Relaxed surfaces of Rh2P (Fm-3m)

Miller indices refer to the conventional cell with roughly a = 5.5 Å. A slab's termination, or an adsorbate's site, needn't be the most stable one. Unless it was free, the lattice is the bulk crystal's, which may come from another functional.

A (111) slab (5 P and 10 Rh atoms), relaxed in r2SCAN:
15
Lattice="3.8939 0 0 -1.947 3.3722 0 0 0 28.6471" pbc="T T F"
Rh 1.947 1.124 7.238
P 0 0 7.966
Rh 0 2.248 8.77
Rh 0 0 10.347
P 0 2.248 11.142
Rh 1.947 1.124 11.932
Rh 0 2.248 13.522
P 1.947 1.124 14.324
Rh 0 0 15.125
Rh 1.947 1.124 16.715
P 0 0 17.505
Rh 0 2.248 18.301
Rh 0 0 19.877
P 0 2.248 20.681
Rh 1.947 1.124 21.409

A (110) slab (8 P and 16 Rh atoms), relaxed in r2SCAN:
24
Lattice="3.8939 0 0 0 5.5068 0 0 0 27.9687" pbc="T T F"
P 0 0 7.227
Rh 1.947 1.37 7.225
Rh 1.947 4.137 7.225
Rh 0 1.378 9.134
P 1.947 2.753 9.098
Rh 0 4.129 9.134
P 0 0 11.069
Rh 1.947 1.377 11.06
Rh 1.947 4.13 11.06
Rh 0 1.376 13.01
P 1.947 2.753 13.01
Rh 0 4.13 13.01
P 0 0 14.958
Rh 1.947 1.377 14.959
Rh 1.947 4.13 14.959
Rh 0 1.376 16.909
P 1.947 2.753 16.9
Rh 0 4.13 16.909
Rh 1.947 1.375 18.834
Rh 1.947 4.132 18.834
P 0 0 18.871
Rh 0 1.384 20.744
P 1.947 2.753 20.741
Rh 0 4.123 20.744

A (331) slab (10 P and 20 Rh atoms), relaxed in r2SCAN:
30
Lattice="3.8939 0 0 1.947 8.4866 0 0 0 26.3418" pbc="T T F"
Rh 1.947 1.385 7.259
P 3.894 0.065 7.566
Rh 3.894 7.198 7.845
Rh 3.894 4.462 8.444
P 1.947 3.14 8.762
Rh 3.894 1.813 9.108
Rh 1.947 7.597 9.712
P 3.894 6.25 9.972
Rh 1.947 4.919 10.321
Rh 1.947 2.247 10.977
P 3.894 0.895 11.287
Rh 3.894 8.043 11.586
Rh 3.894 5.367 12.213
P 1.947 4.026 12.543
Rh 3.894 2.686 12.862
Rh 1.947 8.481 13.48
P 3.894 7.141 13.799
Rh 1.947 5.8 14.129
Rh 1.947 3.124 14.755
P 3.894 1.785 15.055
Rh 1.947 0.433 15.365
Rh 3.894 6.248 16.02
P 1.947 4.917 16.37
Rh 3.894 3.569 16.629
Rh 3.894 0.867 17.234
P 3.894 8.027 17.58
Rh 1.947 6.705 17.897
Rh 1.947 3.969 18.497
P 3.894 2.615 18.776
Rh 1.947 1.295 19.083

A (100) slab (12 P and 24 Rh atoms), relaxed in r2SCAN:
36
Lattice="5.5068 0 0 0 5.5068 0 0 0 30.8604" pbc="T T F"
P 0 0 7.521
Rh 1.399 1.399 8.591
Rh 4.108 1.399 8.591
Rh 1.399 4.108 8.591
Rh 4.108 4.108 8.591
P 2.753 0 9.908
P 0 2.753 9.908
Rh 1.375 1.375 11.312
Rh 4.132 1.375 11.312
Rh 1.375 4.132 11.312
Rh 4.132 4.132 11.312
P 0 0 12.678
P 2.753 2.753 12.678
Rh 1.377 1.377 14.057
Rh 4.13 1.377 14.057
Rh 1.377 4.13 14.057
Rh 4.13 4.13 14.057
P 2.753 0 15.43
P 0 2.753 15.43
Rh 1.376 1.376 16.803
Rh 4.13 1.376 16.803
Rh 1.376 4.13 16.803
Rh 4.13 4.13 16.803
P 0 0 18.182
P 2.753 2.753 18.183
Rh 1.379 1.379 19.548
Rh 4.128 1.379 19.548
Rh 1.379 4.128 19.548
Rh 4.128 4.128 19.548
P 2.753 0 20.952
P 0 2.753 20.952
Rh 1.355 1.355 22.27
Rh 4.152 1.355 22.27
Rh 1.355 4.152 22.27
Rh 4.152 4.152 22.27
P 2.753 2.753 23.339
